Relaxed structures from a DFT study of Ta(HF)NF4 adsorbed on N-terminated ε-TaN(10-11)

They can include metastable forms and reference structures, such as a clean host or a free molecule. Learned potentials proposed many of the starting structures, and made any amorphous part.

A slab (F5HN49Ta49), relaxed in rev-vdW-DF2 with the first 56 atoms held:
104
Lattice="10.7408 0 0 0 10.4199 0 0 0 27.5" pbc="T T F"
N 3.712 1.023 6
N 9.083 3.628 6
N 3.712 6.233 6
N 9.083 8.838 6
Ta 5.541 0 6.553
Ta 0.17 2.605 6.553
Ta 5.541 5.21 6.553
Ta 0.17 7.815 6.553
Ta 2.224 0 6.961
N 7.594 0.559 6.961
Ta 7.594 2.605 6.961
N 2.224 3.164 6.961
Ta 2.224 5.21 6.961
N 7.594 5.769 6.961
Ta 7.594 7.815 6.961
N 2.224 8.374 6.961
Ta 9.648 0 7.369
Ta 4.277 2.605 7.369
Ta 9.648 5.21 7.369
Ta 4.277 7.815 7.369
N 0.735 1.023 7.922
N 6.106 3.628 7.922
N 0.735 6.233 7.922
N 6.106 8.838 7.922
N 5.292 1.023 8.447
N 10.662 3.628 8.447
N 5.292 6.233 8.447
N 10.662 8.838 8.447
Ta 7.12 0 9
Ta 1.75 2.605 9
Ta 7.12 5.21 9
Ta 1.75 7.815 9
Ta 3.803 0 9.408
N 9.174 0.559 9.408
Ta 9.174 2.605 9.408
N 3.803 3.164 9.408
Ta 3.803 5.21 9.408
N 9.174 5.769 9.408
Ta 9.174 7.815 9.408
N 3.803 8.374 9.408
Ta 0.486 0 9.816
Ta 5.857 2.605 9.816
Ta 0.486 5.21 9.816
Ta 5.857 7.815 9.816
N 2.315 1.023 10.369
N 7.685 3.628 10.369
N 2.315 6.233 10.369
N 7.685 8.838 10.369
N 6.872 1.023 10.894
N 1.501 3.628 10.894
N 6.872 6.233 10.894
N 1.501 8.838 10.894
Ta 8.7 0 11.447
Ta 3.33 2.605 11.447
Ta 8.7 5.21 11.447
Ta 3.33 7.815 11.447
N 0.008 5.776 11.836
Ta 5.388 10.41 11.843
N 0.006 0.546 11.859
Ta 0.026 2.591 11.866
N 5.38 3.155 11.854
Ta 5.389 5.198 11.853
Ta 0.008 7.814 11.861
N 5.391 8.369 11.864
Ta 7.446 2.606 12.267
Ta 2.065 5.208 12.255
Ta 7.455 7.824 12.281
Ta 2.063 10.412 12.259
N 3.898 1.015 12.788
N 9.284 3.626 12.82
N 3.901 6.233 12.797
N 9.255 8.834 12.829
N 3.047 3.598 13.34
N 3.044 8.818 13.326
N 8.42 1.019 13.36
N 8.396 6.207 13.395
Ta 4.961 2.619 13.928
Ta 10.356 5.214 13.89
Ta 4.984 7.845 13.936
Ta 10.332 10.413 13.928
Ta 6.807 5.191 14.241
Ta 6.843 0.018 14.254
N 1.625 0.555 14.311
Ta 1.534 2.55 14.252
N 6.982 3.191 14.289
N 1.628 5.806 14.275
Ta 1.494 7.827 14.25
N 6.971 8.448 14.28
Ta 3.717 0.034 14.594
Ta 3.703 5.259 14.603
Ta 9.043 2.615 14.656
Ta 9.006 7.803 14.806
N 0.01 8.784 15.125
N 5.355 0.985 15.151
N 5.346 6.195 15.154
N 0.097 3.567 15.276
N 9.772 6.09 15.674
F 8.664 3.309 16.591
F 8.258 7.906 16.688
Ta 10.302 4.681 16.864
F 1.326 5.282 17.183
H 8.579 6.822 17.517
F 8.834 5.995 18.055
F 10.268 3.93 18.617

A slab (F5HN49Ta49), relaxed in rev-vdW-DF2 with the first 56 atoms held:
104
Lattice="10.7408 0 0 0 10.4199 0 0 0 27.5" pbc="T T F"
N 3.712 1.023 6
N 9.083 3.628 6
N 3.712 6.233 6
N 9.083 8.838 6
Ta 5.541 0 6.553
Ta 0.17 2.605 6.553
Ta 5.541 5.21 6.553
Ta 0.17 7.815 6.553
Ta 2.224 0 6.961
N 7.594 0.559 6.961
Ta 7.594 2.605 6.961
N 2.224 3.164 6.961
Ta 2.224 5.21 6.961
N 7.594 5.769 6.961
Ta 7.594 7.815 6.961
N 2.224 8.374 6.961
Ta 9.648 0 7.369
Ta 4.277 2.605 7.369
Ta 9.648 5.21 7.369
Ta 4.277 7.815 7.369
N 0.735 1.023 7.922
N 6.106 3.628 7.922
N 0.735 6.233 7.922
N 6.106 8.838 7.922
N 5.292 1.023 8.447
N 10.662 3.628 8.447
N 5.292 6.233 8.447
N 10.662 8.838 8.447
Ta 7.12 0 9
Ta 1.75 2.605 9
Ta 7.12 5.21 9
Ta 1.75 7.815 9
Ta 3.803 0 9.408
N 9.174 0.559 9.408
Ta 9.174 2.605 9.408
N 3.803 3.164 9.408
Ta 3.803 5.21 9.408
N 9.174 5.769 9.408
Ta 9.174 7.815 9.408
N 3.803 8.374 9.408
Ta 0.486 0 9.816
Ta 5.857 2.605 9.816
Ta 0.486 5.21 9.816
Ta 5.857 7.815 9.816
N 2.315 1.023 10.369
N 7.685 3.628 10.369
N 2.315 6.233 10.369
N 7.685 8.838 10.369
N 6.872 1.023 10.894
N 1.501 3.628 10.894
N 6.872 6.233 10.894
N 1.501 8.838 10.894
Ta 8.7 0 11.447
Ta 3.33 2.605 11.447
Ta 8.7 5.21 11.447
Ta 3.33 7.815 11.447
N 5.385 3.16 11.838
N 0.01 5.775 11.849
Ta 0.01 7.815 11.85
Ta 5.396 10.398 11.845
N 0.01 0.554 11.857
Ta 0.033 2.595 11.876
Ta 5.383 5.207 11.862
N 5.39 8.358 11.861
Ta 2.067 0.003 12.262
Ta 7.451 2.608 12.262
Ta 2.058 5.215 12.269
Ta 7.439 7.81 12.275
N 3.908 1.009 12.779
N 9.284 3.628 12.813
N 3.879 6.24 12.807
N 9.26 8.835 12.805
N 3.073 3.58 13.343
N 3.047 8.83 13.313
N 8.419 1.006 13.352
N 8.377 6.181 13.379
Ta 10.343 0 13.93
Ta 5.004 2.585 13.892
Ta 10.313 5.228 13.908
Ta 4.968 7.809 13.935
Ta 1.512 7.845 14.245
N 1.639 0.591 14.321
Ta 1.546 2.585 14.324
N 6.993 3.174 14.29
Ta 6.805 5.181 14.298
N 1.581 5.854 14.253
N 6.989 8.391 14.327
Ta 6.869 10.401 14.264
Ta 3.729 0.025 14.587
Ta 9.051 2.592 14.637
Ta 3.68 5.194 14.659
Ta 9.052 7.823 14.67
N 5.379 0.971 15.142
N 0.023 8.798 15.13
N 5.29 6.188 15.161
N 0.04 3.615 15.279
N 9.606 6.169 15.798
F 2.72 3.953 15.953
F 8.778 2.967 16.669
Ta 10.061 4.691 16.831
F 6.679 4.756 16.965
H 7.377 4.737 17.63
F 0.866 5.151 17.774
F 8.804 4.845 18.328

A slab (F5HN49Ta49), relaxed in rev-vdW-DF2 with the first 56 atoms held:
104
Lattice="10.7408 0 0 0 10.4199 0 0 0 27.5" pbc="T T F"
N 3.712 1.023 6
N 9.083 3.628 6
N 3.712 6.233 6
N 9.083 8.838 6
Ta 5.541 0 6.553
Ta 0.17 2.605 6.553
Ta 5.541 5.21 6.553
Ta 0.17 7.815 6.553
Ta 2.224 0 6.961
N 7.594 0.559 6.961
Ta 7.594 2.605 6.961
N 2.224 3.164 6.961
Ta 2.224 5.21 6.961
N 7.594 5.769 6.961
Ta 7.594 7.815 6.961
N 2.224 8.374 6.961
Ta 9.648 0 7.369
Ta 4.277 2.605 7.369
Ta 9.648 5.21 7.369
Ta 4.277 7.815 7.369
N 0.735 1.023 7.922
N 6.106 3.628 7.922
N 0.735 6.233 7.922
N 6.106 8.838 7.922
N 5.292 1.023 8.447
N 10.662 3.628 8.447
N 5.292 6.233 8.447
N 10.662 8.838 8.447
Ta 7.12 0 9
Ta 1.75 2.605 9
Ta 7.12 5.21 9
Ta 1.75 7.815 9
Ta 3.803 0 9.408
N 9.174 0.559 9.408
Ta 9.174 2.605 9.408
N 3.803 3.164 9.408
Ta 3.803 5.21 9.408
N 9.174 5.769 9.408
Ta 9.174 7.815 9.408
N 3.803 8.374 9.408
Ta 0.486 0 9.816
Ta 5.857 2.605 9.816
Ta 0.486 5.21 9.816
Ta 5.857 7.815 9.816
N 2.315 1.023 10.369
N 7.685 3.628 10.369
N 2.315 6.233 10.369
N 7.685 8.838 10.369
N 6.872 1.023 10.894
N 1.501 3.628 10.894
N 6.872 6.233 10.894
N 1.501 8.838 10.894
Ta 8.7 0 11.447
Ta 3.33 2.605 11.447
Ta 8.7 5.21 11.447
Ta 3.33 7.815 11.447
Ta 0.018 2.598 11.847
Ta 5.394 5.186 11.844
Ta 0.016 7.812 11.85
N 5.381 8.374 11.837
Ta 5.379 0.001 11.857
N 0.016 0.556 11.858
N 5.375 3.147 11.862
N 0.017 5.772 11.864
Ta 2.072 0.002 12.266
Ta 7.43 2.596 12.266
Ta 2.079 5.212 12.276
Ta 7.438 7.819 12.267
N 3.883 1.034 12.811
N 9.27 3.629 12.798
N 3.916 6.216 12.796
N 9.273 8.841 12.796
N 8.41 1.003 13.331
N 8.419 6.208 13.338
N 3.071 8.797 13.314
N 3.051 3.619 13.376
Ta 10.344 0.025 13.939
Ta 4.958 2.586 13.941
Ta 10.361 5.251 13.938
Ta 5.014 7.789 13.876
Ta 6.878 5.172 14.243
Ta 6.846 0.005 14.263
N 1.609 0.6 14.285
Ta 1.478 2.604 14.253
N 6.986 3.154 14.328
N 1.629 5.856 14.289
Ta 1.515 7.857 14.344
N 7.01 8.419 14.318
Ta 9.093 2.639 14.594
Ta 9.109 7.856 14.6
Ta 3.715 5.253 14.684
Ta 3.654 10.342 14.684
N 0 3.588 15.146
N 5.429 6.194 15.104
N 5.324 0.913 15.167
N 10.7 8.836 15.178
N 2.994 8.774 15.921
F 3.225 5.749 16.657
F 1.191 7.069 17.543
Ta 2.966 7.715 17.462
F 4.806 7.465 17.936
F 2.715 9.006 18.791
F 3.194 6.202 19.485
H 4.137 6.236 19.479
